Relaxed point defects in Al3CuTeS4 (C2)

Each is one defect in a periodic cell, named by the atoms that it adds and removes. Nearby atoms may have rearranged, and its site needn't be the most stable one. Unless it was free, the lattice is the bulk crystal's, which may come from another functional.

Cu in place of one S atom (Al24Cu9S31Te8, charge -4, atomic moments summing to 0.4 μB), relaxed in r2SCAN:
72
Lattice="0 -10.9773 0 0.172 -5.4887 -10.7657 13.3295 -2.7443 -0.1483" pbc="T T T"
Al 10.592 -10.966 -10.866
Al 10.494 -16.418 -10.837
Al 0.717 -11.872 -9.775
S 11.865 -15.19 -9.554
S 4.31 -12.396 -9.557
S 12.072 -9.609 -9.595
S 9.297 -12.175 -9.514
S 4.323 -6.768 -9.548
S 9.288 -6.749 -9.506
S 6.892 -14.999 -9.442
S 6.78 -9.524 -9.434
Te 1.807 -9.528 -9.299
Te 1.641 -15.336 -9.192
Al 5.543 -13.69 -8.162
Al 13.392 -10.859 -8.185
Al 5.513 -8.115 -8.175
Al 8.111 -16.388 -8.119
Al 8.057 -10.896 -8.139
Al 13.283 -16.187 -7.917
Cu 1.846 -12.113 -7.563
Te 11.779 -12.445 -6.976
Te 11.688 -7.193 -6.975
S 6.776 -12.274 -6.873
S 6.78 -6.758 -6.868
S 4.345 -14.975 -6.803
S 4.299 -9.408 -6.793
S 9.356 -15.122 -6.72
S 9.231 -9.572 -6.741
S 1.424 -6.874 -6.661
Al 3.045 -13.32 -5.896
Al 0.212 -11.585 -5.907
Cu 8.043 -13.665 -5.455
Al 13.376 -8.391 -5.452
Al 2.981 -8.197 -5.478
Cu 5.465 -10.925 -5.449
Al 10.463 -10.866 -5.402
Cu 8 -8.119 -5.41
Cu 5.473 -5.448 -5.417
Al 10.508 -5.48 -5.334
S 12.052 -15.145 -4.243
S 4.193 -12.338 -4.163
S 9.227 -12.18 -4.099
Te 1.532 -9.835 -4.066
S 12.04 -9.656 -4.096
S 4.12 -6.832 -4.122
Te 1.702 -4.14 -4.051
S 6.692 -9.496 -4.046
S 9.234 -6.747 -4.024
S 6.746 -4.046 -4.041
Al 13.291 -5.483 -2.864
Al 7.951 -10.884 -2.771
Al 5.366 -8.153 -2.778
Al 5.415 -2.657 -2.829
Al 7.982 -5.417 -2.724
Al 0.112 -8.214 -2.638
Te 11.716 -12.56 -1.66
S 6.683 -12.274 -1.507
S 9.214 -9.58 -1.451
S 4.15 -9.516 -1.452
S 6.63 -6.768 -1.487
S 1.363 -1.349 -1.466
Te 11.923 -7.074 -1.431
S 9.224 -4.093 -1.388
S 4.145 -3.917 -1.448
S 1.371 -6.985 -1.111
Al 2.95 -2.519 -0.199
Cu 5.452 -10.869 -0.094
Cu 7.954 -8.141 -0.122
Cu 5.337 -5.395 -0.092
Cu 7.903 -2.706 -0.088
Al 2.925 -8.317 -0.041
Al 0.019 -0.218 -0.012

Cu in place of one Te atom (Al24Cu9S32Te7, charge +1), relaxed in r2SCAN:
72
Lattice="0 -10.9773 0 0.172 -5.4887 -10.7657 13.3295 -2.7443 -0.1483" pbc="T T T"
Al 10.497 -10.84 -10.765
Cu 8.072 -8.134 -10.838
Al 10.568 -16.433 -10.747
Al 0.178 -11.2 -10.692
Al 0.443 -5.538 -10.34
S 12.341 -15.399 -9.537
S 6.806 -14.998 -9.474
S 9.266 -12.144 -9.473
S 12.144 -9.637 -9.521
S 6.713 -9.461 -9.457
S 4.047 -6.625 -9.477
S 4.16 -12.268 -9.42
S 9.318 -6.733 -9.444
Te 1.802 -9.774 -9.248
Cu 2.238 -5.01 -8.562
Al 0.413 -14.155 -8.193
Al 5.489 -13.678 -8.217
Al 13.413 -10.958 -8.201
Al 5.459 -8.04 -8.17
Al 8.079 -16.35 -8.136
Al 7.974 -10.861 -8.131
S 3.997 -15.047 -7.047
Te 11.76 -12.584 -7.049
Te 11.785 -7.105 -7.007
S 6.704 -12.302 -6.875
S 4.256 -9.41 -6.852
S 6.742 -6.712 -6.872
S 9.33 -15.042 -6.776
S 1.45 -12.547 -6.823
S 9.279 -9.607 -6.758
S 1.448 -6.828 -6.76
Al 13.41 -14.017 -5.629
Al 2.976 -13.704 -5.546
Cu 5.464 -10.89 -5.489
Al 13.36 -8.424 -5.46
Al 3.055 -8.129 -5.531
Cu 8.03 -8.112 -5.472
Cu 5.39 -5.38 -5.524
Cu 8.029 -13.623 -5.438
Al 10.395 -10.961 -5.393
Al 10.441 -5.41 -5.405
S 12.046 -15.147 -4.189
S 4.156 -12.367 -4.241
S 12.038 -9.743 -4.156
S 6.777 -9.543 -4.093
S 4.152 -6.801 -4.137
S 9.239 -6.702 -4.074
S 6.667 -4.02 -4.095
S 9.279 -12.26 -4.001
Te 1.724 -9.85 -4
Te 1.667 -4.285 -3.833
Al 5.502 -8.147 -2.885
Al 7.969 -5.355 -2.766
Al 5.406 -2.632 -2.813
Al 8.007 -10.893 -2.711
Al 0.071 -8.3 -2.701
Al 13.347 -5.394 -2.736
Te 11.698 -7.051 -1.564
S 6.622 -12.225 -1.477
S 4.18 -9.392 -1.501
S 6.664 -6.756 -1.501
Te 11.902 -12.61 -1.417
S 9.288 -9.587 -1.356
S 9.225 -4.032 -1.411
S 4.139 -3.889 -1.4
S 1.364 -6.92 -1.349
S 1.356 -1.313 -1.248
Al 3.388 -7.616 -0.552
Cu 5.343 -10.882 -0.08
Cu 7.956 -8.141 -0.09
Cu 5.27 -5.474 -0.098
Al 2.89 -2.591 -0.125

Cu in place of one Te atom (Al24Cu9S32Te7, charge -1), loosely relaxed in r2SCAN:
72
Lattice="0 -10.9773 0 0.172 -5.4887 -10.7657 13.3295 -2.7443 -0.1483" pbc="T T T"
Cu 8.16 -13.615 -10.839
Cu 8.097 -8.167 -10.83
Al 10.573 -16.396 -10.733
Al 0.205 -11.273 -10.709
Al 10.629 -10.758 -10.73
Al 0.781 -16.114 -10.488
S 4.135 -12.488 -9.69
S 12.313 -9.529 -9.579
S 12.194 -15.252 -9.485
S 6.833 -14.997 -9.47
S 9.346 -12.109 -9.496
S 6.743 -9.521 -9.456
S 4.192 -6.769 -9.507
S 9.306 -6.711 -9.454
Te 1.819 -9.826 -9.261
Cu 2.223 -15.226 -8.813
Al 5.447 -13.64 -8.293
Al 5.486 -8.109 -8.181
Al 8.068 -16.35 -8.12
Al 0.229 -14.057 -8.099
Al 8.005 -10.896 -8.142
Al 0.134 -8.179 -8.108
S 3.971 -14.987 -7.105
Te 11.785 -12.528 -7.041
S 6.689 -12.304 -6.914
Te 11.669 -7.092 -6.919
S 6.74 -6.735 -6.871
S 9.259 -9.608 -6.761
S 4.249 -9.436 -6.836
S 9.32 -15.043 -6.746
S 1.354 -12.457 -6.732
S 1.445 -6.868 -6.727
Al 2.934 -13.67 -5.581
Al 13.365 -13.94 -5.543
Cu 5.472 -10.891 -5.477
Al 13.352 -8.424 -5.5
Al 3.038 -8.141 -5.523
Cu 8.029 -8.113 -5.454
Cu 5.379 -5.397 -5.542
Cu 8.002 -13.619 -5.442
Al 10.411 -10.933 -5.403
Al 10.414 -5.402 -5.339
S 4.15 -12.371 -4.257
S 12.008 -9.695 -4.156
S 4.148 -6.806 -4.15
S 12.022 -15.127 -4.123
S 6.77 -9.523 -4.081
S 6.675 -4.042 -4.093
S 9.281 -12.244 -4.03
S 9.213 -6.704 -4.027
Te 1.679 -9.801 -3.944
Te 1.659 -4.297 -3.86
Al 13.363 -10.968 -2.818
Al 5.454 -8.141 -2.832
Al 5.394 -2.65 -2.829
Al 7.996 -10.896 -2.728
Al 7.957 -5.372 -2.713
Al 0.062 -2.637 -2.569
S 4.244 -9.575 -1.618
S 6.667 -12.281 -1.506
Te 11.748 -7.043 -1.545
S 6.663 -6.77 -1.477
S 4.154 -3.949 -1.456
Te 11.903 -12.573 -1.424
S 9.28 -9.592 -1.372
S 9.26 -4.038 -1.402
S 1.388 -7.022 -1.3
S 1.44 -1.338 -1.273
Cu 5.372 -10.909 -0.092
Al 2.892 -8.639 -0.128
Cu 5.305 -5.461 -0.083
Al 2.949 -2.649 -0.141

Cu in place of one Te atom (Al24Cu9S32Te7, charge -3), loosely relaxed in r2SCAN:
72
Lattice="0 -10.9773 0 0.172 -5.4887 -10.7657 13.3295 -2.7443 -0.1483" pbc="T T T"
Al 13.494 -13.975 -10.884
Al 10.616 -16.404 -10.744
Al 3.08 -13.93 -10.678
Al 10.506 -10.887 -10.742
Al 0.799 -5.449 -10.162
S 4.307 -12.262 -9.651
S 12.024 -9.664 -9.563
S 12.155 -15.167 -9.499
S 6.78 -15.011 -9.454
S 9.266 -12.234 -9.483
S 4.251 -6.844 -9.547
S 9.303 -6.69 -9.471
S 6.843 -9.498 -9.429
Te 1.779 -9.785 -9.292
Cu 2.266 -15.157 -8.892
Al 5.42 -13.603 -8.282
Al 13.425 -10.869 -8.323
Al 0.403 -13.954 -8.246
Al 5.501 -8.141 -8.196
Al 8.052 -16.353 -8.134
Al 8.029 -10.931 -8.119
S 3.979 -14.972 -7.088
Te 11.813 -12.521 -7.002
Te 11.76 -7.036 -6.969
S 6.706 -12.31 -6.878
S 6.731 -6.743 -6.88
S 9.314 -15.061 -6.757
S 4.245 -9.457 -6.843
S 1.375 -12.361 -6.66
S 9.288 -9.631 -6.748
S 1.421 -6.944 -6.69
Al 2.921 -13.65 -5.595
Cu 5.335 -5.352 -5.599
Al 13.373 -13.915 -5.467
Cu 5.465 -10.891 -5.472
Al 13.349 -8.443 -5.53
Al 3.013 -8.19 -5.507
Cu 8.018 -8.138 -5.481
Cu 8.024 -13.627 -5.442
Al 10.448 -10.945 -5.383
Al 10.449 -5.438 -5.391
S 4.145 -12.369 -4.244
S 4.167 -6.825 -4.195
S 11.993 -15.141 -4.114
S 12.027 -9.709 -4.141
S 6.757 -9.525 -4.072
S 9.205 -6.709 -4.079
S 6.667 -4.043 -4.12
S 9.288 -12.251 -4.024
Te 1.687 -9.791 -3.855
Te 1.663 -4.325 -3.913
Al 5.429 -8.139 -2.822
Al 7.953 -5.377 -2.765
Al 5.391 -2.655 -2.843
Al 7.994 -10.904 -2.738
Al 0.05 -8.206 -2.573
Al 0.051 -2.695 -2.618
Te 11.699 -7.07 -1.601
S 6.65 -12.269 -1.523
S 4.194 -9.433 -1.52
S 6.687 -6.767 -1.518
S 4.177 -3.963 -1.478
S 9.273 -9.618 -1.382
S 9.228 -4.082 -1.415
S 1.405 -1.428 -1.362
Te 11.982 -12.589 -1.31
S 1.394 -6.9 -1.311
Al 2.928 -2.652 -0.191
Cu 5.33 -10.89 -0.125
Cu 7.927 -8.195 -0.109
Cu 5.438 -5.361 -0.12
Cu 7.947 -2.649 -0.101

Cu in place of one Te atom (Al24Cu9S32Te7, charge -2, atomic moments summing to 0.5 μB), loosely relaxed in r2SCAN:
72
Lattice="0 -10.9773 0 0.172 -5.4887 -10.7657 13.3295 -2.7443 -0.1483" pbc="T T T"
Al 3.072 -14.026 -10.782
Cu 8.114 -8.155 -10.846
Al 10.596 -16.401 -10.736
Al 0.186 -11.256 -10.723
Al 10.573 -10.825 -10.726
Al 0.798 -16.234 -10.366
S 4.232 -12.367 -9.672
S 12.175 -9.612 -9.573
S 12.174 -15.208 -9.49
S 6.806 -15.005 -9.458
S 9.306 -12.175 -9.487
S 4.219 -6.807 -9.525
S 9.306 -6.702 -9.462
S 6.796 -9.507 -9.444
Te 1.798 -9.814 -9.278
Cu 2.226 -15.162 -8.861
Al 5.437 -13.616 -8.285
Al 13.424 -10.93 -8.28
Al 0.309 -13.995 -8.157
Al 5.492 -8.127 -8.191
Al 8.061 -16.353 -8.127
Al 8.02 -10.91 -8.131
S 3.97 -14.973 -7.107
Te 11.779 -12.545 -7.016
Te 11.713 -7.059 -6.955
S 6.703 -12.303 -6.894
S 6.737 -6.742 -6.878
S 9.277 -9.617 -6.755
S 4.246 -9.447 -6.84
S 9.316 -15.056 -6.749
S 1.363 -12.4 -6.689
S 1.423 -6.906 -6.731
Al 2.929 -13.659 -5.591
Cu 5.371 -5.378 -5.567
Al 13.369 -13.926 -5.494
Cu 5.469 -10.891 -5.473
Al 13.353 -8.432 -5.525
Al 3.018 -8.162 -5.527
Cu 8.023 -8.127 -5.465
Cu 8.015 -13.622 -5.44
Al 10.425 -10.938 -5.39
Al 10.432 -5.422 -5.364
S 4.148 -12.37 -4.249
S 12.019 -9.7 -4.156
S 4.155 -6.815 -4.182
S 12.007 -15.137 -4.113
S 6.76 -9.523 -4.073
S 9.209 -6.708 -4.051
S 6.675 -4.042 -4.104
S 9.282 -12.246 -4.022
Te 1.684 -9.789 -3.898
Te 1.659 -4.313 -3.893
Al 5.436 -8.139 -2.826
Al 5.392 -2.654 -2.834
Al 7.992 -10.898 -2.729
Al 7.958 -5.375 -2.734
Al 0.047 -8.206 -2.626
Al 0.058 -2.672 -2.592
S 4.22 -9.506 -1.562
Te 11.719 -7.062 -1.573
S 6.659 -12.278 -1.511
S 6.675 -6.769 -1.498
S 4.167 -3.961 -1.465
Te 11.944 -12.583 -1.378
S 9.277 -9.607 -1.374
S 9.25 -4.063 -1.403
S 1.397 -6.957 -1.305
S 1.425 -1.387 -1.318
Al 2.942 -2.656 -0.164
Cu 5.357 -10.903 -0.103
Cu 7.954 -8.162 -0.088
Cu 5.376 -5.41 -0.095

Cu in place of one Al atom (Al23Cu9S32Te8, charge -2), relaxed in r2SCAN:
72
Lattice="0 -10.9773 0 0.172 -5.4887 -10.7657 13.3295 -2.7443 -0.1483" pbc="T T T"
Al 13.439 -14 -10.88
Al 10.558 -16.322 -10.759
Cu 8.12 -13.65 -10.839
Al 10.533 -10.912 -10.781
Cu 8.127 -8.149 -10.827
Al 0.215 -5.643 -10.749
S 12.063 -15.124 -9.57
S 4.247 -12.337 -9.553
S 12.141 -9.672 -9.586
S 9.328 -12.207 -9.458
S 4.265 -6.838 -9.527
S 9.334 -6.687 -9.48
S 6.82 -14.998 -9.43
S 6.822 -9.517 -9.438
Te 1.759 -15.264 -9.268
Te 1.775 -9.823 -9.303
Al 5.496 -13.632 -8.179
Al 5.527 -8.14 -8.176
Al 8.083 -16.369 -8.122
Cu 0.134 -13.637 -8.079
Al 8.06 -10.895 -8.12
Al 0.129 -8.219 -8.074
Te 11.812 -12.573 -7
Te 11.83 -7.023 -7.033
S 6.758 -12.265 -6.865
S 6.773 -6.766 -6.864
S 4.251 -14.929 -6.819
S 9.327 -9.59 -6.777
S 4.256 -9.456 -6.844
S 9.336 -15.078 -6.749
S 1.521 -12.386 -6.728
S 1.444 -6.927 -6.711
Al 13.365 -8.389 -5.551
Cu 8.033 -13.653 -5.455
Al 3.026 -13.585 -5.542
Cu 5.464 -10.903 -5.461
Al 3.052 -8.168 -5.517
Cu 8.042 -8.157 -5.453
Cu 5.469 -5.403 -5.468
Al 0.148 -11.259 -5.416
Al 10.451 -10.914 -5.399
Al 10.482 -5.496 -5.434
S 12.049 -15.162 -4.194
S 12.045 -9.681 -4.173
S 4.171 -6.826 -4.151
S 4.179 -12.311 -4.122
S 9.232 -12.201 -4.082
S 6.727 -9.507 -4.064
S 9.237 -6.719 -4.064
S 6.731 -4.023 -4.048
Te 1.697 -9.796 -3.898
Te 1.724 -4.326 -3.919
Al 13.364 -10.97 -2.816
Al 5.432 -8.137 -2.793
Al 5.434 -2.648 -2.787
Al 7.97 -10.88 -2.746
Al 7.983 -5.397 -2.743
Al 0.054 -2.738 -2.719
Te 11.69 -12.551 -1.619
Te 11.723 -7.045 -1.631
S 6.685 -12.258 -1.475
S 4.183 -9.461 -1.47
S 6.679 -6.763 -1.479
S 4.174 -3.969 -1.451
S 9.233 -9.564 -1.419
S 9.245 -4.085 -1.386
S 1.366 -1.449 -1.357
S 1.365 -6.929 -1.338
Cu 5.384 -10.895 -0.078
Al 2.93 -8.244 -0.102
Cu 5.379 -5.415 -0.073
Al 2.964 -2.676 -0.132

Al in place of one S atom (Al25Cu8S31Te8, charge +1), loosely relaxed in r2SCAN:
72
Lattice="0 -10.9773 0 0.172 -5.4887 -10.7657 13.3295 -2.7443 -0.1483" pbc="T T T"
Cu 5.492 -16.418 -10.822
Al 10.466 -16.41 -10.805
Al 10.51 -10.92 -10.785
Cu 8.136 -8.186 -10.846
Al 0.172 -5.605 -10.631
S 11.981 -15.125 -9.601
S 6.863 -15.063 -9.482
S 4.345 -12.32 -9.481
S 9.293 -12.221 -9.491
S 12.131 -9.7 -9.54
S 6.826 -9.532 -9.451
S 4.171 -6.812 -9.463
S 9.331 -6.76 -9.459
Te 1.649 -9.862 -9.302
Te 1.652 -15.066 -9.051
Al 5.576 -8.101 -8.26
Al 8.083 -16.423 -8.112
Al 5.672 -13.759 -8.119
Al 13.338 -10.982 -8.098
Al 8.099 -10.886 -8.12
Al 13.248 -16.12 -7.897
Al 3.254 -11.42 -7.594
Te 11.651 -12.545 -6.985
Te 11.697 -7.098 -7.011
S 4.367 -14.984 -6.798
S 6.806 -12.271 -6.849
S 4.321 -9.479 -6.822
S 6.75 -6.808 -6.849
S 9.305 -15.119 -6.724
S 9.302 -9.566 -6.735
S 1.443 -6.939 -6.736
Al 13.284 -14.317 -5.909
Al 3.348 -13.311 -5.745
Al 13.403 -8.38 -5.538
Al 2.927 -8.245 -5.484
Cu 8.038 -13.684 -5.39
Cu 5.507 -11.002 -5.391
Cu 7.982 -8.187 -5.412
Cu 5.464 -5.501 -5.4
Al 10.4 -10.895 -5.34
Al 10.376 -5.502 -5.325
S 11.95 -15.148 -4.196
S 12.088 -9.683 -4.173
S 4.068 -6.899 -4.161
Te 1.727 -4.012 -4.188
Te 1.579 -10.052 -4.127
S 4.237 -12.296 -3.989
S 9.217 -12.217 -4.025
S 6.674 -9.522 -4.014
S 9.191 -6.804 -4.003
S 6.717 -4.082 -4.023
Al 0.058 -8.347 -2.78
Al 5.339 -8.172 -2.76
Al 7.932 -10.905 -2.71
Al 7.949 -5.451 -2.701
Al 5.468 -2.71 -2.73
Al 0.044 -2.648 -2.732
Te 11.749 -7.032 -1.652
Te 11.71 -12.585 -1.608
S 6.6 -6.801 -1.451
S 4.093 -4.016 -1.458
S 6.661 -12.28 -1.411
S 9.236 -9.572 -1.435
S 4.064 -9.457 -1.372
S 1.361 -6.964 -1.417
S 9.242 -4.104 -1.407
S 1.34 -1.412 -1.233
Al 13.224 -8.583 -0.219
Al 2.998 -2.641 -0.152
Al 2.842 -8.179 -0.065
Cu 7.944 -8.176 -0.115
Cu 5.395 -5.347 -0.116

Al in place of one S atom (Al25Cu8S31Te8, charge +3), loosely relaxed in r2SCAN:
72
Lattice="0 -10.9773 0 0.172 -5.4887 -10.7657 13.3295 -2.7443 -0.1483" pbc="T T T"
Al 13.475 -13.904 -10.896
Al 13.45 -8.481 -10.906
Cu 5.614 -10.871 -10.754
Al 10.47 -10.881 -10.84
Al 10.483 -16.37 -10.742
Cu 8.016 -13.595 -10.731
S 12.13 -15.151 -9.54
S 6.768 -15.091 -9.455
S 4.197 -12.226 -9.49
S 12.085 -9.654 -9.544
Te 1.765 -15.162 -9.352
S 9.335 -12.161 -9.431
S 6.881 -9.443 -9.413
S 4.268 -6.736 -9.35
S 9.319 -6.716 -9.409
Te 1.803 -9.803 -9.243
Al 6.151 -13.055 -8.865
Al 13.442 -10.951 -8.247
Al 13.407 -16.408 -8.134
Al 8.116 -16.333 -8.073
Al 8.173 -10.766 -8.065
Al 5.616 -8.169 -8.06
Al 3.441 -5.391 -7.498
Te 11.851 -12.533 -6.967
Te 11.784 -7.085 -6.99
S 6.839 -12.214 -6.924
S 4.265 -9.488 -6.854
S 9.372 -15.007 -6.762
S 6.711 -6.653 -6.784
S 1.563 -12.538 -6.716
S 9.396 -9.488 -6.699
S 1.551 -6.887 -6.698
Al 3.136 -14.031 -5.577
Cu 5.116 -5.327 -5.637
Cu 5.482 -10.918 -5.49
Cu 8.027 -13.653 -5.43
Al 0.171 -11.256 -5.397
Al 13.407 -8.394 -5.45
Al 3.105 -8.276 -5.434
Cu 8.009 -8.1 -5.432
Al 10.437 -5.398 -5.375
Al 10.433 -10.916 -5.343
S 4.19 -12.483 -4.373
S 12.072 -15.148 -4.185
S 12.079 -9.705 -4.16
S 6.595 -4.065 -4.168
S 6.721 -9.513 -4.083
S 4.12 -6.825 -4.119
S 9.237 -6.696 -4.06
S 9.22 -12.217 -4.041
Te 1.755 -9.887 -3.867
Te 1.72 -4.382 -3.766
Al 5.469 -8.129 -2.809
Al 13.36 -5.469 -2.819
Al 7.939 -5.357 -2.798
Al 5.409 -2.637 -2.832
Al 7.972 -10.853 -2.727
Al 0.073 -8.265 -2.678
Te 11.696 -12.537 -1.586
Te 11.678 -7.06 -1.635
S 6.641 -12.242 -1.504
S 4.186 -9.445 -1.476
S 6.66 -6.724 -1.481
S 9.198 -4.036 -1.441
S 9.204 -9.525 -1.341
S 1.357 -6.934 -1.313
S 4.204 -3.856 -1.328
S 1.378 -1.404 -1.321
Al 3.063 -8.057 -0.22
Cu 5.349 -10.923 -0.137
Al 2.904 -2.621 -0.06
Cu 7.959 -2.598 -0.098

Al in place of one S atom (Al25Cu8S31Te8, charge -1), loosely relaxed in r2SCAN:
72
Lattice="0 -10.9773 0 0.172 -5.4887 -10.7657 13.3295 -2.7443 -0.1483" pbc="T T T"
Al 13.403 -13.965 -10.884
Cu 5.542 -16.426 -10.814
Al 10.441 -16.441 -10.848
Cu 5.548 -10.949 -10.806
Al 10.525 -10.927 -10.774
Cu 8.116 -8.208 -10.808
S 11.936 -15.151 -9.663
S 12.117 -9.674 -9.575
S 6.862 -15.038 -9.471
S 4.241 -12.374 -9.505
S 9.312 -12.216 -9.465
S 4.23 -6.875 -9.493
S 9.317 -6.756 -9.461
S 6.799 -9.545 -9.418
Te 1.748 -15.381 -9.318
Te 1.691 -9.911 -9.14
Al 5.574 -13.694 -8.186
Al 0.133 -13.565 -8.204
Al 8.07 -16.41 -8.118
Al 13.358 -10.954 -8.132
Al 8.069 -10.891 -8.104
Al 5.518 -8.172 -8.142
Al 1.808 -12.01 -7.177
Te 11.825 -7.014 -7.067
Te 11.661 -12.462 -6.941
S 6.767 -12.27 -6.859
S 9.315 -15.079 -6.77
S 4.411 -15.021 -6.82
S 4.231 -9.473 -6.793
S 9.301 -9.516 -6.783
S 6.77 -6.801 -6.85
S 1.44 -6.948 -6.708
Al 3.347 -13.387 -5.746
Al 0.129 -11.12 -5.511
Cu 8.034 -13.657 -5.442
Cu 5.461 -10.941 -5.422
Al 10.386 -10.812 -5.356
Al 3.024 -8.191 -5.439
Cu 8.03 -8.146 -5.411
Al 0.102 -5.62 -5.403
Cu 5.527 -5.472 -5.389
Al 10.478 -5.419 -5.41
S 12.064 -15.129 -4.229
S 12.046 -9.583 -4.175
S 9.201 -12.171 -4.076
S 4.144 -6.817 -4.11
S 9.281 -6.723 -4.073
Te 1.77 -4.148 -4.102
S 4.249 -12.318 -4.012
S 6.706 -9.497 -4.05
S 6.767 -4.051 -4.017
Te 1.654 -9.766 -3.812
Al 13.35 -10.91 -2.82
Al 5.41 -8.139 -2.774
Al 0.067 -2.744 -2.796
Al 7.911 -10.899 -2.739
Al 8.009 -5.427 -2.727
Al 5.464 -2.708 -2.732
Te 11.691 -12.569 -1.672
Te 11.725 -7.042 -1.65
S 9.21 -9.581 -1.451
S 6.678 -6.778 -1.469
S 6.683 -12.292 -1.422
S 4.18 -9.475 -1.431
S 4.153 -4.051 -1.432
S 9.256 -4.096 -1.378
S 1.346 -6.892 -1.29
S 1.371 -1.55 -1.322
Al 13.327 -2.993 -0.194
Al 2.93 -8.228 -0.108
Cu 7.956 -8.168 -0.094
Al 3.004 -2.736 -0.11

Al in place of one S atom (Al25Cu8S31Te8, charge -3), relaxed in r2SCAN:
72
Lattice="0 -10.9773 0 0.172 -5.4887 -10.7657 13.3295 -2.7443 -0.1483" pbc="T T T"
Al 10.528 -16.369 -10.761
Al 13.411 -14.034 -10.788
Cu 8.098 -13.653 -10.826
Al 10.52 -10.942 -10.756
Cu 8.109 -8.171 -10.826
S 12.106 -9.659 -9.595
S 12.039 -15.215 -9.511
S 4.245 -12.338 -9.502
S 4.27 -6.827 -9.544
S 9.308 -6.72 -9.465
S 6.816 -15.002 -9.403
S 9.297 -12.224 -9.439
Te 1.696 -9.602 -9.443
S 6.805 -9.54 -9.426
Te 1.718 -15.369 -9.263
Al 5.511 -8.146 -8.19
Al 8.077 -16.386 -8.098
Al 5.48 -13.702 -8.087
Al 8.05 -10.908 -8.092
Al 13.363 -10.922 -8.132
Al 0.505 -13.382 -7.684
Al 2.337 -11.666 -7.541
Te 11.872 -7.031 -7.026
Te 11.84 -12.543 -6.888
S 6.758 -6.792 -6.866
S 4.251 -14.986 -6.763
S 6.737 -12.271 -6.838
S 9.286 -9.563 -6.764
S 4.237 -9.462 -6.838
S 9.339 -15.107 -6.731
S 1.437 -6.913 -6.691
Al 2.813 -13.458 -5.754
Al 0.512 -11.59 -5.765
Cu 8.034 -13.667 -5.452
Al 13.375 -8.418 -5.479
Al 2.974 -8.222 -5.463
Cu 5.395 -10.958 -5.403
Al 10.45 -10.909 -5.423
Cu 8.008 -8.161 -5.425
Al 10.525 -5.466 -5.373
Cu 5.473 -5.425 -5.448
S 12.055 -15.168 -4.213
S 4.166 -6.859 -4.166
S 4.125 -12.393 -4.13
S 9.212 -12.184 -4.09
S 11.997 -9.656 -4.135
S 9.242 -6.743 -4.066
S 6.686 -9.523 -4.045
S 6.749 -4.053 -4.042
Te 1.612 -9.815 -3.917
Te 1.718 -4.375 -3.882
Al 13.33 -5.523 -2.936
Al 5.39 -8.151 -2.78
Al 5.414 -2.667 -2.832
Al 7.946 -10.896 -2.744
Al 0.042 -8.223 -2.686
Al 7.987 -5.427 -2.738
Te 11.664 -12.545 -1.647
Te 11.721 -7.075 -1.567
S 6.672 -12.286 -1.482
S 6.654 -6.778 -1.475
S 1.321 -1.42 -1.46
S 9.199 -9.587 -1.396
S 4.168 -9.445 -1.398
S 9.229 -4.117 -1.366
S 4.175 -3.97 -1.449
S 1.331 -6.952 -1.238
Al 2.971 -2.558 -0.253
Al 13.327 -2.94 -0.191
Cu 5.405 -10.901 -0.075
Cu 5.37 -5.418 -0.07
Al 2.875 -8.255 -0.046

Al in place of one S atom (Al25Cu8S31Te8, charge +2, atomic moments summing to 0.5 μB), loosely relaxed in r2SCAN:
72
Lattice="0 -10.9773 0 0.172 -5.4887 -10.7657 13.3295 -2.7443 -0.1483" pbc="T T T"
Al 13.49 -13.883 -10.897
Al 13.492 -8.433 -10.89
Al 10.5 -16.366 -10.776
Cu 5.608 -10.886 -10.784
Al 10.498 -10.876 -10.816
Cu 8.013 -13.621 -10.717
S 12.102 -15.117 -9.566
S 12.111 -9.632 -9.551
S 6.757 -15.119 -9.452
S 4.193 -12.24 -9.511
S 9.339 -6.72 -9.456
S 9.334 -12.167 -9.437
S 6.871 -9.475 -9.431
S 4.252 -6.766 -9.418
Te 1.802 -15.21 -9.264
Te 1.796 -9.764 -9.258
Al 6.134 -13.082 -8.862
Al 13.393 -16.385 -8.178
Al 13.45 -10.922 -8.215
Al 8.136 -16.362 -8.098
Al 8.16 -10.779 -8.071
Al 5.575 -8.157 -8.134
Al 3.624 -5.146 -7.223
Te 11.799 -12.499 -6.983
Te 11.78 -7.051 -6.991
S 6.827 -12.226 -6.927
S 9.364 -15.022 -6.773
S 4.271 -9.454 -6.842
S 6.827 -6.775 -6.847
S 1.429 -12.387 -6.749
S 9.398 -9.502 -6.711
S 1.508 -6.852 -6.686
Al 3.013 -13.857 -5.701
Al 13.414 -13.917 -5.524
Cu 5.464 -10.916 -5.484
Al 3.09 -8.203 -5.47
Cu 5.386 -5.661 -5.486
Cu 8.026 -13.665 -5.439
Al 13.39 -8.387 -5.45
Cu 8.044 -8.151 -5.394
Al 10.43 -5.399 -5.37
Al 10.433 -10.906 -5.341
S 4.176 -12.472 -4.367
S 12.038 -15.133 -4.169
S 6.644 -4.102 -4.155
S 9.221 -12.224 -4.054
S 12.05 -9.68 -4.139
S 6.718 -9.531 -4.069
S 4.102 -6.854 -4.033
S 9.249 -6.709 -4.048
Te 1.736 -9.837 -3.882
Te 1.7 -4.309 -3.824
Al 5.394 -2.681 -2.872
Al 5.452 -8.179 -2.771
Al 7.96 -5.374 -2.769
Al 13.36 -5.449 -2.817
Al 7.963 -10.886 -2.73
Al 0.072 -8.233 -2.675
Te 11.711 -12.53 -1.598
Te 11.686 -7.048 -1.623
S 6.63 -12.283 -1.532
S 6.669 -6.759 -1.476
S 4.167 -9.477 -1.438
S 9.19 -9.535 -1.359
S 9.22 -4.046 -1.425
S 4.186 -3.92 -1.393
S 1.369 -6.9 -1.327
S 1.38 -1.392 -1.321
Al 3.007 -8.103 -0.187
Cu 5.332 -10.985 -0.142
Al 2.953 -2.628 -0.101
Cu 7.945 -2.619 -0.104
